Relaxed surfaces of Ta2V3Si (P63/mmc)

Miller indices refer to the conventional cell with roughly a = 4.9 Å, c = 8.3 Å. A slab's termination, or an adsorbate's site, needn't be the most stable one. Unless it was free, the lattice is the bulk crystal's, which may come from another functional.

A (10-10) slab (12 Si, 24 Ta and 36 V atoms), relaxed in PBEsol:
72
Lattice="8.329 0 0 0 9.7431 0 0 0 27.5567" pbc="T T F"
Si 4.13 0.001 7.726
Si 0.035 4.872 7.726
V 6.303 1.131 8.241
V 6.189 3.743 8.239
V 6.19 6.003 8.241
V 6.304 8.614 8.239
V 1.9 0 8.749
V 2.264 4.872 8.749
Ta 3.64 2.32 8.971
Ta 0.525 2.554 8.969
Ta 0.525 7.192 8.971
Ta 3.639 7.425 8.969
V 6.246 2.437 10.162
V 6.247 7.308 10.162
Ta 4.697 -0.001 10.345
Ta 7.828 0.001 10.274
Ta 4.666 4.873 10.274
Ta 7.796 4.871 10.345
V 2.087 1.189 10.884
V 2.078 3.682 10.886
V 2.078 6.061 10.884
V 2.086 8.554 10.886
Si 0.008 2.435 11.674
Si 4.157 2.436 11.678
Si 0.007 7.308 11.678
Si 4.156 7.307 11.674
V 6.252 1.2 12.403
V 6.245 3.67 12.403
V 6.241 6.072 12.403
V 6.249 8.542 12.403
Ta 3.635 0.001 13.082
V 2.08 2.434 13.118
Ta 0.529 4.873 13.082
Ta 3.641 4.869 13.078
V 2.085 7.305 13.118
Ta 0.524 9.74 13.078
V 6.244 0.002 14.439
V 6.249 4.874 14.439
Ta 4.688 2.438 14.479
Ta 7.8 2.434 14.475
Ta 4.694 7.306 14.475
Ta 7.805 7.31 14.479
V 2.088 1.236 15.153
V 2.084 3.637 15.154
V 2.077 6.107 15.153
V 2.08 8.509 15.154
Si 4.173 0 15.883
Si 8.322 0 15.878
Si 4.172 4.871 15.878
Si 8.321 4.872 15.883
V 6.251 1.246 16.673
V 6.251 3.625 16.671
V 6.242 6.118 16.673
V 6.242 8.497 16.671
Ta 0.533 2.437 17.212
Ta 3.632 7.308 17.212
Ta 3.663 2.435 17.282
Ta 0.501 7.306 17.282
V 2.082 -0.001 17.394
V 2.083 4.871 17.394
Ta 7.804 0.116 18.586
Ta 7.804 4.753 18.588
Ta 4.689 4.987 18.586
Ta 4.69 9.625 18.588
V 6.065 2.435 18.808
V 6.429 7.307 18.808
V 2.139 1.305 19.315
V 2.14 3.565 19.317
V 2.026 6.176 19.315
V 2.025 8.436 19.317
Si 8.294 2.435 19.831
Si 4.199 7.307 19.831

A (10-10) slab (6 Si, 12 Ta and 18 V atoms), relaxed in PBEsol with the first 12 atoms held:
36
Lattice="4.8716 0 0 0 8.329 0 0 0 26.8362" pbc="T T F"
Si 2.436 0 11.669
Si 2.436 4.164 11.669
V 1.188 6.247 12.389
V 3.684 6.247 12.389
Ta 0 0.517 13.075
V 2.436 2.082 13.11
Ta 0 3.647 13.075
V 0 6.247 14.447
Ta 2.436 4.682 14.481
Ta 2.436 7.812 14.481
V 1.248 2.082 15.167
V 3.624 2.082 15.167
Si 0 0.025 7.676
Si 0 4.14 7.676
V 1.17 6.247 8.168
V 3.702 6.247 8.168
V 0 2.082 8.822
Ta 2.436 0.48 8.88
Ta 2.436 3.685 8.88
V 2.436 6.247 10.175
Ta 0 4.69 10.322
Ta 0 7.803 10.322
V 1.187 2.082 10.905
V 3.684 2.082 10.905
Si 0 0.014 15.864
Si 0 4.15 15.864
V 1.233 6.247 16.638
V 3.638 6.247 16.638
Ta 2.436 0.496 17.268
Ta 2.436 3.668 17.268
V 0 2.082 17.449
Ta 0 4.742 18.507
Ta 0 7.751 18.507
V 2.436 6.247 18.745
V 1.508 2.082 19.335
V 3.364 2.082 19.335

A (11-20) slab (10 Si, 20 Ta and 30 V atoms), relaxed in PBEsol:
60
Lattice="8.329 0 0 0 8.4378 0 0 0 27.0191" pbc="T T F"
V 2.082 3.641 7.6
V 6.247 4.797 7.6
V 2.082 1.468 8.5
V 6.247 6.97 8.5
Si 0 0 8.703
Si 4.164 0 8.703
Ta 4.644 2.814 8.789
Ta 7.849 2.814 8.789
Ta 0.48 5.624 8.789
Ta 3.685 5.624 8.789
V 6.247 0.683 9.767
V 2.082 3.488 9.829
V 6.247 4.95 9.829
V 2.082 7.754 9.767
Ta 0.538 1.377 11.058
Ta 3.627 1.377 11.058
V 6.247 2.745 11.069
Si 0 4.219 11.122
Si 4.164 4.219 11.122
V 2.082 5.693 11.069
Ta 4.702 7.061 11.058
Ta 7.791 7.061 11.058
V 6.247 0.72 12.247
V 2.082 7.718 12.247
V 2.082 3.496 12.352
V 6.247 4.942 12.352
Si 0 0 13.51
Si 4.164 0 13.51
V 2.082 1.406 13.51
Ta 4.689 2.788 13.51
Ta 7.804 2.788 13.51
Ta 0.525 5.65 13.51
Ta 3.64 5.65 13.51
V 6.247 7.032 13.51
V 2.082 3.496 14.667
V 6.247 4.942 14.667
V 6.247 0.72 14.772
V 2.082 7.718 14.772
Si 0 4.219 15.897
Si 4.164 4.219 15.897
Ta 0.538 1.377 15.961
Ta 3.627 1.377 15.961
V 6.247 2.745 15.95
V 2.082 5.693 15.95
Ta 4.702 7.061 15.961
Ta 7.791 7.061 15.961
V 2.082 3.488 17.19
V 6.247 4.95 17.19
V 6.247 0.683 17.252
V 2.082 7.754 17.252
Ta 4.644 2.814 18.23
Ta 7.849 2.814 18.23
Ta 0.48 5.624 18.23
Ta 3.685 5.624 18.23
Si 0 0 18.316
Si 4.164 0 18.316
V 2.082 1.468 18.519
V 6.247 6.97 18.519
V 2.082 3.641 19.419
V 6.247 4.797 19.419

A (10-11) slab (6 Si, 12 Ta and 18 V atoms), relaxed in PBEsol with the first 12 atoms held:
36
Lattice="4.8716 0 0 2.4358 9.3365 0 0 0 25.5635" pbc="T T F"
Ta 2.436 7.256 11.214
V 2.436 4.317 11.263
Si 2.436 1.809 11.607
Ta 4.872 5.698 12.001
V 4.872 8.637 11.952
Ta 4.872 0.712 12.628
V 1.188 3.341 13.191
V 3.684 3.341 13.191
Si 2.436 5.524 13.489
V 3.684 7.707 13.787
V 6.06 7.707 13.787
Ta 2.436 0.999 14.35
V 4.872 6.376 7.554
Ta 4.872 9.075 7.671
Si 4.872 3.544 8.007
V 4.872 1.124 8.061
Ta 2.436 7.63 8.362
Ta 2.436 2.611 8.895
V 3.636 5.262 9.365
V 6.107 5.262 9.365
Si 4.872 7.412 9.78
V 1.199 0.302 9.999
V 3.672 0.302 9.999
Ta 4.872 2.879 10.62
V 4.872 2.402 15.009
Ta 4.872 5.361 14.975
Si 2.436 9.265 15.305
V 2.436 6.72 15.772
Ta 2.436 3.776 15.868
Ta 4.872 8.185 16.322
V 1.216 1.393 16.969
V 3.655 1.393 16.969
Si 4.872 3.672 17.131
V 3.769 5.883 17.512
V 5.974 5.883 17.512
Ta 2.436 8.487 17.808

A (11-22) slab (10 Si, 20 Ta and 30 V atoms), relaxed in PBEsol with the first 22 atoms held:
60
Lattice="8.4378 0 0 0 9.649 0 0 0 24.6226" pbc="T T F"
Si 0 1.135 10.604
V 3.498 3.532 10.63
V 7.717 3.563 10.578
Si 4.219 5.96 10.604
V 0.72 8.357 10.63
V 4.939 8.387 10.578
Ta 5.625 1.582 10.865
Ta 7.031 6.406 10.865
V 1.441 2.933 11.655
V 2.778 7.757 11.655
Ta 5.625 4.283 12.445
Ta 7.031 9.108 12.445
V 3.498 2.333 12.681
V 7.717 2.303 12.732
Si 0 4.73 12.706
V 4.939 7.127 12.732
V 0.72 7.157 12.681
Si 4.219 9.555 12.706
Ta 1.406 0.352 12.968
Ta 2.813 5.177 12.968
V 5.66 1.703 13.758
V 6.997 6.527 13.758
V 2.555 0.524 7.61
V 1.664 5.349 7.61
V 0.894 0.035 8.377
Ta 6.985 2.001 8.434
V 3.325 4.859 8.377
Ta 5.672 6.825 8.434
V 7.707 4.735 8.457
V 4.95 9.559 8.457
Si 4.175 2.258 8.6
Si 0.044 7.082 8.6
Ta 1.379 2.829 8.849
Ta 2.84 7.653 8.849
V 5.647 4.235 9.407
V 7.009 9.06 9.407
Ta 2.821 0.67 10.382
Ta 1.398 5.494 10.382
Ta 1.408 3.052 14.546
Ta 2.811 7.876 14.546
V 7.741 1.063 14.802
Si 4.2 3.504 14.783
V 4.916 5.888 14.802
Si 0.019 8.328 14.783
V 3.508 1.047 14.879
V 0.711 5.871 14.879
Ta 6.994 3.952 15.086
Ta 5.662 8.776 15.086
V 1.47 0.392 15.963
V 2.749 5.216 15.963
Ta 5.65 1.879 16.467
Ta 7.007 6.703 16.467
Si 0.015 2.308 16.837
Si 4.204 7.132 16.837
V 4.926 4.561 16.943
V 7.731 9.385 16.943
Ta 2.807 2.656 16.953
V 0.54 4.751 16.96
Ta 1.412 7.481 16.953
V 3.679 9.575 16.96

A (11-21) slab (10 Si, 20 Ta and 30 V atoms), relaxed in PBEsol with the first 21 atoms held:
60
Lattice="8.4378 0 0 4.2189 8.6778 0 0 0 26.5606" pbc="T T F"
Ta 2.813 2.133 11.396
Si 8.438 2.63 11.541
Ta 5.625 3.126 11.686
V 4.939 0.298 12.097
V 9.879 4.628 12.126
V 0.72 0.281 12.154
Ta 5.625 6.13 12.565
Si 8.438 6.627 12.71
Ta 11.25 7.123 12.855
V 3.498 4.295 13.266
V 7.717 4.278 13.323
V 6.997 8.625 13.295
Ta 7.031 1.449 13.734
Si 4.219 1.946 13.879
Ta 1.406 2.442 14.024
V 4.939 8.292 14.435
V 5.66 3.945 14.464
V 9.158 8.275 14.492
Ta 9.844 5.447 14.903
Si 4.219 5.943 15.048
Ta 7.031 6.44 15.193
V 8.982 1.815 7.631
V 10.052 5.942 7.614
Ta 5.635 7.669 8.089
Si 8.447 7.891 8.123
Ta 11.255 8.503 8.357
V 2.797 1.343 8.491
V 3.35 5.759 8.463
V 7.731 5.559 8.56
Ta 6.997 2.796 9.182
Si 4.208 3.297 9.318
Ta 9.851 3.789 9.367
V 5.652 5.382 9.626
V 0.724 0.99 9.739
V 4.895 0.969 9.718
Ta 9.826 6.791 10.256
Si 4.191 7.317 10.397
Ta 7.035 7.827 10.521
V 7.707 4.986 10.868
V 6.964 0.641 10.974
V 3.506 4.981 10.979
V 7.722 3.569 15.646
V 11.186 7.932 15.621
V 3.505 3.582 15.74
Ta 2.801 0.746 16.045
Si 8.431 1.252 16.178
Ta 5.644 1.761 16.39
V 4.937 7.583 16.833
V 9.899 3.185 16.928
V 9.107 7.59 16.876
Ta 5.628 4.824 17.149
Si 8.425 5.241 17.314
Ta 11.22 5.753 17.405
V 7.67 2.766 18.024
V 3.638 3.068 18.051
V 6.987 7.224 18.087
Ta 7.011 0.078 18.203
Si 4.134 0.671 18.432
Ta 1.387 0.952 18.474
V 4.749 6.786 18.94

A (20-21) slab (10 Si, 20 Ta and 30 V atoms), relaxed in PBEsol with the first 20 atoms held:
60
Lattice="4.8716 0 0 2.4358 17.1839 0 0 0 24.6566" pbc="T T F"
Ta 4.872 6.882 10.604
Si 2.436 3.001 11.072
Ta 2.436 16.304 11.54
V 3.684 9.234 11.907
V 6.06 9.234 11.907
Ta 4.872 11.922 11.881
V 2.436 0.629 11.957
Si 2.436 7.038 12.094
V 2.436 13.448 12.231
Ta 4.872 2.155 12.308
V 1.188 4.843 12.282
V 3.684 4.843 12.282
Ta 4.872 14.956 12.649
Si 2.436 11.075 13.117
Ta 4.872 7.194 13.585
Ta 2.436 2.812 13.925
V 1.248 0.124 13.952
V 3.624 0.124 13.952
V 2.436 8.703 14.002
Si 2.436 15.112 14.139
Ta 2.436 0.212 7.67
V 4.872 1.759 7.839
V 1.511 10.345 7.846
V 3.361 10.345 7.846
Ta 2.436 13.078 8.006
V 4.872 14.58 8.095
V 1.121 5.781 8.223
V 3.751 5.781 8.223
Si 4.872 8.031 8.173
Ta 2.436 3.101 8.367
Ta 2.436 16.022 8.64
Si 4.872 12.152 9.023
Ta 2.436 8.218 9.412
V 1.199 1.16 9.842
V 3.673 1.16 9.842
Ta 4.872 3.831 9.843
V 4.872 9.782 9.885
V 2.436 5.391 10.095
Si 4.872 16.152 10.067
V 3.635 13.976 10.234
V 6.108 13.976 10.234
Ta 2.436 11.266 10.302
V 4.872 4.289 14.296
Ta 4.872 10.238 14.298
V 3.674 12.912 14.373
V 6.069 12.912 14.373
Ta 2.436 5.859 14.754
Si 4.872 1.93 15.183
Ta 4.872 15.28 15.561
Ta 2.436 10.898 15.928
Si 4.872 6.025 16.008
V 3.715 8.248 16
V 6.028 8.248 16
V 2.436 16.693 16.093
Ta 2.436 1.008 16.204
V 1.512 3.738 16.355
V 3.359 3.738 16.355
V 4.872 12.56 16.419
Ta 2.436 13.932 16.558
Si 4.872 10.225 16.983

A (0001) slab (4 Si, 8 Ta and 12 V atoms), relaxed in PBEsol with the first 8 atoms held:
24
Lattice="4.8716 0 0 -2.4358 4.2189 0 0 0 29.993" pbc="T T F"
Ta 2.436 1.406 13.179
Si 0 0 13.697
Ta 0 2.813 14.214
V 1.248 0.72 15.779
V 3.624 0.72 15.779
V 2.436 2.778 15.779
Ta 0 2.813 17.344
Si 0 0 17.861
V 1.247 0.72 7.509
V 3.624 0.72 7.509
V 2.436 2.779 7.509
Ta 0 2.813 8.982
Si 0 0 9.532
Ta 2.436 1.406 10.045
V 0 1.442 11.62
V -1.187 3.498 11.62
V 1.187 3.498 11.62
Ta 2.436 1.406 18.367
V 0 1.434 19.931
V -1.194 3.502 19.931
V 1.194 3.502 19.931
Ta 2.436 1.406 21.437
Si 0 0 22.107
Ta 0 2.813 22.265

A (21-30) slab (14 Si, 28 Ta and 42 V atoms), relaxed in PBEsol:
84
Lattice="8.329 0 0 0 12.8889 0 0 0 25.5306" pbc="T T F"
V 6.247 5.42 7.615
Ta 4.8 11.908 7.719
Ta 7.693 11.908 7.719
V 2.082 4.348 7.825
V 2.082 10.792 7.813
Si 0.017 9.218 8.047
Si 4.148 9.218 8.047
V 6.247 7.748 8.1
V 6.247 1.436 8.184
V 2.082 12.697 8.319
Ta 0.473 6.488 8.636
Ta 3.691 6.488 8.636
V 6.247 10.078 8.981
V 2.082 2.352 9.146
Ta 4.662 3.697 9.139
Ta 7.831 3.697 9.139
V 2.082 8.734 9.229
Si 4.178 0.908 9.608
Si 8.316 0.908 9.608
V 6.247 6.01 9.779
V 6.247 12.396 9.894
V 2.082 4.593 10.031
Ta 0.52 11.052 10.13
Ta 3.644 11.052 10.13
V 6.247 1.883 10.648
Ta 4.702 8.311 10.624
Ta 7.791 8.311 10.624
V 2.082 0.487 10.892
V 2.082 6.968 10.866
Si -0.001 5.532 11.189
Si 4.165 5.532 11.189
V 6.247 10.586 11.433
V 6.247 4.128 11.464
V 2.082 9.188 11.648
Ta 0.53 2.749 11.693
Ta 3.634 2.749 11.693
Ta 4.693 0.001 12.226
Ta 7.801 0.001 12.226
V 6.247 6.479 12.288
V 2.082 5.046 12.536
V 2.082 11.54 12.486
Si 0 10.127 12.765
Si 4.164 10.127 12.765
V 6.247 2.319 12.995
V 6.247 8.714 13.045
V 2.082 0.886 13.242
Ta 0.528 7.364 13.304
Ta 3.636 7.364 13.304
Ta 4.695 4.616 13.838
Ta 7.799 4.616 13.838
V 6.247 11.066 13.882
V 2.082 3.237 14.067
V 2.082 9.668 14.098
Si 0.001 1.833 14.341
Si 4.164 1.833 14.341
V 6.247 6.878 14.638
V 6.247 0.397 14.665
V 2.082 5.482 14.883
Ta 0.538 11.943 14.907
Ta 3.627 11.943 14.907
Ta 4.685 9.202 15.4
Ta 7.809 9.202 15.4
V 6.247 2.773 15.499
V 2.082 7.858 15.636
V 2.082 1.356 15.751
Si 0.013 6.457 15.923
Si 4.151 6.457 15.923
V 6.247 11.52 16.302
Ta 0.498 3.668 16.391
Ta 3.667 3.668 16.391
V 6.247 5.013 16.384
V 2.082 10.176 16.55
Ta 4.638 0.877 16.894
Ta 7.855 0.877 16.894
V 6.247 7.557 17.212
V 2.082 5.929 17.346
V 2.082 12.506 17.43
Si 4.181 11.036 17.484
Si 8.312 11.036 17.484
V 6.247 3.017 17.706
V 6.247 9.463 17.718
Ta 0.636 8.346 17.812
Ta 3.529 8.346 17.812
V 2.082 1.945 17.915

A (10-12) slab (8 Si, 16 Ta and 24 V atoms), relaxed in PBEsol with the first 18 atoms held:
48
Lattice="4.8716 0 0 0 11.8561 0 0 0 26.3749" pbc="T T F"
V 1.248 3.876 11.046
V 3.624 3.876 11.046
Ta 0 1.287 11.402
V 2.436 9.291 11.552
Si 0 5.851 12.021
Si 2.436 11.779 12.021
V 2.436 2.411 12.491
Ta 0 10.415 12.641
V 1.248 7.827 12.997
V 3.624 7.827 12.997
Ta 2.436 5.214 13.378
Ta 0 3.486 13.629
V 1.188 0.873 14.009
V 3.684 0.873 14.009
Ta 2.436 10.141 14.365
V 0 6.289 14.516
Si 2.436 2.849 14.985
Si 0 8.777 14.985
Ta 2.436 11.141 7.715
Ta 0 9.545 7.963
V 1.284 6.862 8.062
V 3.587 6.862 8.062
V 0 0.47 8.424
Ta 2.436 4.37 8.617
Si 0 2.866 9.1
Si 2.436 8.829 9.106
V 0 5.448 9.48
Ta 2.436 1.536 9.669
V 1.188 10.845 10.048
V 3.683 10.845 10.048
Ta 0 8.22 10.432
Ta 2.436 6.495 10.665
V 0 11.228 15.453
Ta 2.436 7.416 15.604
V 1.191 4.816 15.939
V 3.68 4.816 15.939
Ta 0 2.232 16.294
Ta 2.436 0.486 16.626
V 1.252 9.7 17.002
V 3.619 9.7 17.002
Ta 0 7.182 17.276
V 2.436 3.281 17.527
Si 0 11.808 17.823
Si 2.436 5.816 17.893
Ta 0 4.424 18.343
V 2.436 8.186 18.382
V 0.998 1.945 18.903
V 3.874 1.945 18.903

A (20-23) slab (14 Si, 28 Ta and 42 V atoms), relaxed in PBEsol with the first 29 atoms held:
84
Lattice="4.8716 0 0 2.4358 20.9208 0 0 0 26.5449" pbc="T T F"
Ta 2.436 6.193 11.402
Si 2.436 15.816 11.649
Ta 2.436 20.422 11.616
Ta 2.436 11.21 11.682
Ta 4.872 4.518 11.896
V 3.684 17.91 12.335
V 6.06 17.91 12.335
V 4.872 7.418 12.376
Si 4.872 9.948 12.489
V 1.188 1.986 12.643
V 3.684 1.986 12.643
V 4.872 12.477 12.601
Ta 4.872 15.377 13.082
Si 2.436 4.08 13.329
Ta 2.436 8.685 13.296
Ta 4.872 20.395 13.362
Ta 2.436 13.703 13.576
V 1.188 6.173 14.015
V 3.684 6.173 14.015
V 2.436 16.602 14.056
Si 2.436 19.132 14.168
V 4.872 0.741 14.281
V 3.624 11.17 14.322
V 6.119 11.17 14.322
Ta 4.872 3.641 14.761
Ta 4.872 8.658 15.041
Si 4.872 13.264 15.008
Ta 4.872 17.869 14.975
Ta 2.436 1.966 15.255
Si 4.872 2.94 7.635
V 4.872 5.989 7.625
V 3.87 16.174 7.642
V 5.873 16.174 7.642
Ta 4.872 8.611 8.246
Si 4.872 18.31 8.417
Ta 2.436 2.166 8.457
Ta 4.872 13.787 8.528
Ta 2.436 7.084 8.656
V 2.436 10.001 8.886
V 3.656 20.501 8.956
V 6.087 20.501 8.956
V 1.217 4.569 9.194
V 3.655 4.569 9.194
Si 2.436 12.461 9.185
V 2.436 15.054 9.192
Ta 2.436 17.986 9.651
Ta 4.872 11.2 9.939
Si 4.872 6.602 10.015
Ta 4.872 2.019 10.113
Ta 4.872 16.259 10.254
V 1.242 8.756 10.625
V 3.63 8.756 10.625
V 4.872 19.193 10.709
Si 2.436 0.777 10.822
V 2.436 3.316 10.904
V 3.688 13.741 10.97
V 6.055 13.741 10.97
V 3.621 15.342 15.684
V 6.122 15.342 15.684
V 2.436 4.865 15.777
Si 2.436 7.425 15.797
V 2.436 9.908 15.933
V 3.677 20.327 16.026
V 6.066 20.327 16.026
Ta 2.436 12.826 16.403
Si 4.872 1.566 16.622
Ta 4.872 6.169 16.592
Ta 2.436 17.883 16.717
Ta 4.872 11.099 16.999
V 1.221 3.597 17.459
V 3.651 3.597 17.459
V 4.872 14.028 17.465
Si 4.872 16.622 17.474
V 1.218 8.57 17.689
V 3.654 8.57 17.689
V 4.872 19.088 17.753
Ta 2.436 1.103 17.98
Ta 2.436 6.138 18.101
Ta 2.436 15.295 18.126
Si 2.436 10.766 18.239
Ta 2.436 20.486 18.407
V 4.872 2.082 19.01
V 3.436 12.903 19.013
V 6.307 12.903 19.013

A (11-23) slab (12 Si, 24 Ta and 36 V atoms), relaxed in PBEsol with the first 29 atoms held:
72
Lattice="8.4378 0 0 4.2189 11.0801 0 0 0 25.8634" pbc="T T F"
Ta 5.625 0.307 10.973
V 3.498 2.266 11.112
V 7.717 2.306 11.067
V 6.997 7.826 11.089
Ta 9.844 4.266 11.206
Si 4.219 4.655 11.547
Ta 7.031 5.043 11.888
V 1.441 1.483 12.005
V 4.939 7.043 11.982
V 9.158 7.003 12.027
Ta 11.25 9.003 12.122
Si 8.438 9.391 12.463
Ta 5.625 9.78 12.804
V 3.498 0.699 12.898
V 7.717 0.66 12.943
V 2.778 6.22 12.92
Ta 5.625 2.659 13.037
Si 8.438 3.048 13.378
Ta 2.813 3.437 13.719
V 9.158 5.436 13.813
V 9.879 10.957 13.836
V 4.939 5.397 13.858
Ta 7.031 7.396 13.953
Si 4.219 7.785 14.294
Ta 9.844 8.174 14.635
V 11.936 10.173 14.729
V 6.997 4.613 14.751
V 7.717 10.134 14.774
Ta 1.406 1.053 14.868
V 3.238 5.527 7.529
Ta 9.914 7.627 7.794
Si 4.212 7.799 7.987
V 9.951 4.886 8.199
V 8.861 10.138 8.279
V 4.987 10.338 8.342
Ta 6.994 8.203 8.439
Ta 7.018 1.148 8.663
Si 4.234 1.431 8.866
Ta 1.376 1.918 9.242
V 7.764 3.857 9.183
V 11.19 9.534 9.172
V 3.481 3.855 9.253
Ta 5.575 5.901 9.459
Si 8.427 6.239 9.725
V 5.687 3.13 10.102
Ta 2.809 6.677 10.133
V 9.154 8.672 10.146
V 4.926 8.669 10.192
Ta 6.978 10.628 10.27
Si 4.203 11.003 10.638
Si 4.217 1.435 15.215
Ta 7.028 1.842 15.503
V 4.93 3.793 15.645
V 9.161 3.777 15.683
Ta 2.801 5.773 15.708
V 5.67 9.317 15.742
Si 8.416 6.183 16.128
Ta 5.578 6.544 16.385
V 3.456 8.581 16.582
V 7.726 8.559 16.647
Ta 9.812 10.508 16.644
V 2.787 2.918 16.718
Si 12.624 11.034 16.979
Ta 2.778 0.165 17.184
V 9.093 2.256 17.537
Ta 7.015 4.138 17.457
V 5.082 2.093 17.609
V 9.914 7.579 17.619
Si 4.227 4.715 17.843
Ta 9.949 4.865 18.058
V 6.764 1.5 18.266
V 3.265 6.961 18.316

A (10-13) slab (10 Si, 20 Ta and 30 V atoms), relaxed in PBEsol with the first 19 atoms held:
60
Lattice="4.8716 0 0 2.4358 15.1513 0 0 0 26.2838" pbc="T T F"
V 3.624 13.374 11.113
V 6.119 13.374 11.113
Ta 2.436 0.83 11.27
V 4.872 4.638 11.876
Si 2.436 8.103 12.088
V 4.872 11.568 12.301
Ta 4.872 0.224 12.907
V 1.248 2.832 13.064
V 3.624 2.832 13.064
Ta 2.436 5.469 13.202
Si 4.872 13.916 13.248
Ta 4.872 7.212 13.294
V 3.684 9.849 13.432
V 6.06 9.849 13.432
Ta 2.436 12.457 13.589
V 2.436 1.113 14.195
Si 4.872 4.579 14.408
V 2.436 8.044 14.62
Ta 4.872 11.851 15.226
Si 2.436 14.88 7.619
V 2.436 3.51 7.712
V 3.692 9.892 8.398
V 6.051 9.892 8.398
Ta 4.872 7.333 8.474
Si 2.436 5.761 8.648
V 1.241 1.759 8.744
V 3.63 1.759 8.744
Ta 2.436 12.523 8.742
Ta 4.872 14.288 8.746
Ta 4.872 4.33 8.988
V 2.436 8.204 9.524
Si 4.872 11.646 9.749
V 2.436 15.142 10.045
Ta 2.436 3.753 10.579
V 1.182 6.386 10.748
V 3.69 6.386 10.748
Si 4.872 2.322 10.908
Ta 4.872 9.02 10.881
Ta 2.436 10.746 10.973
V 3.629 14.448 15.373
V 6.114 14.448 15.373
Ta 4.872 1.927 15.52
Ta 2.436 3.658 15.614
Si 2.436 10.405 15.572
V 1.256 6.294 15.75
V 3.616 6.294 15.75
Ta 4.872 8.923 15.893
V 2.436 12.701 16.627
Si 2.436 1.046 16.704
V 4.872 4.471 16.973
Ta 2.436 8.362 17.497
Ta 4.872 0.169 17.718
V 3.71 10.897 17.712
V 6.033 10.897 17.712
Ta 4.872 13.589 17.681
Si 4.872 6.927 17.845
Ta 2.436 5.342 18.018
V 1.262 2.772 18.094
V 3.609 2.772 18.094
V 4.872 9.201 18.759

A (20-21) slab (20 Si, 40 Ta and 60 V atoms), relaxed in PBEsol:
120
Lattice="9.7431 0 0 2.4358 17.1839 0 0 0 25.1244" pbc="T T F"
Si 9.744 3.87 7.692
Ta 2.459 0.202 8.154
Ta 7.284 0.201 8.151
V 9.743 1.512 8.249
V 1.514 10.341 8.29
V 3.363 10.349 8.285
V 6.383 10.349 8.284
V 8.227 10.341 8.289
V 4.872 1.932 8.401
Ta 7.306 13.09 8.449
Ta 2.438 13.085 8.453
V 8.563 5.833 8.649
Si 4.87 8.002 8.624
Si 9.744 8.036 8.629
V 4.87 14.614 8.563
V 9.747 14.614 8.561
V 3.79 5.734 8.689
V 5.954 5.734 8.688
V 1.181 5.832 8.651
Ta 2.313 3.143 8.834
Ta 7.431 3.144 8.831
Ta 2.436 16.011 9.12
Ta 7.306 16.062 9.113
Si 9.742 12.164 9.442
Si 4.873 12.162 9.451
Ta 2.445 8.202 9.869
Ta 7.299 8.204 9.869
V 3.671 1.178 10.319
V 6.072 1.178 10.314
V 8.55 1.178 10.348
V 4.871 9.775 10.303
V 9.744 9.792 10.314
V 1.193 1.178 10.352
Ta 4.872 3.834 10.356
Ta 9.744 3.852 10.409
Si 9.747 16.169 10.549
V 2.447 5.373 10.601
V 7.297 5.374 10.6
Si 4.869 16.172 10.552
Ta 2.439 11.263 10.731
Ta 7.304 11.266 10.73
V 3.641 13.981 10.686
V 6.111 13.991 10.672
V 8.502 13.989 10.667
V 10.977 13.98 10.681
Ta 4.872 6.865 11.083
Ta 9.743 6.865 11.064
Si 2.432 3.016 11.602
Si 7.311 3.018 11.598
Ta 2.438 16.328 12.042
Ta 7.305 16.33 12.031
V 3.684 9.224 12.317
V 6.061 9.224 12.317
V 8.556 9.221 12.306
V 10.93 9.221 12.307
Ta 4.871 11.921 12.286
Ta 9.744 11.933 12.284
V 2.449 0.619 12.466
V 7.294 0.621 12.459
Si 2.437 7.038 12.562
Si 7.307 7.038 12.562
V 2.449 13.455 12.666
V 7.294 13.457 12.658
Ta 9.742 2.143 12.84
Ta 4.872 2.156 12.839
V 1.187 4.856 12.818
V 3.682 4.852 12.808
V 6.06 4.853 12.807
V 8.557 4.856 12.818
Ta 4.874 14.931 13.094
Ta 9.741 14.932 13.082
Si 2.432 11.058 13.526
Si 7.311 11.06 13.522
Ta 4.872 7.211 14.042
Ta 9.743 7.211 14.061
V 6.102 0.095 14.439
V 8.509 0.096 14.443
Ta 2.439 2.81 14.395
Ta 7.304 2.813 14.394
V 1.241 0.087 14.458
V 3.632 0.086 14.452
V 2.447 8.703 14.525
V 7.296 8.704 14.524
Si 2.432 15.091 14.575
Si 7.31 15.088 14.572
Ta 9.742 10.225 14.715
V 4.872 4.302 14.822
V 9.743 4.284 14.811
Ta 4.871 10.243 14.768
V 3.671 12.899 14.81
V 6.072 12.898 14.805
V 8.55 12.899 14.773
V 10.936 12.899 14.776
Ta 2.445 5.872 15.255
Ta 7.298 5.874 15.255
Si 4.87 1.915 15.673
Si 9.744 1.912 15.683
Ta 4.872 15.198 16.011
Ta 9.743 15.25 16.004
Ta 2.312 10.932 16.293
Ta 7.43 10.934 16.291
V 3.789 8.342 16.436
V 5.953 8.343 16.436
Si 9.742 6.041 16.496
Si 4.873 6.075 16.5
V 1.181 8.244 16.475
V 8.562 8.244 16.474
V 2.432 16.647 16.563
V 7.308 16.646 16.561
Ta 2.437 0.987 16.675
Ta 7.305 0.992 16.672
V 4.871 12.144 16.724
V 1.516 3.735 16.836
V 3.36 3.727 16.841
V 6.38 3.728 16.839
V 8.229 3.735 16.835
V 9.744 12.564 16.876
Ta 2.459 13.875 16.973
Ta 7.284 13.875 16.971
Si 9.742 10.207 17.433
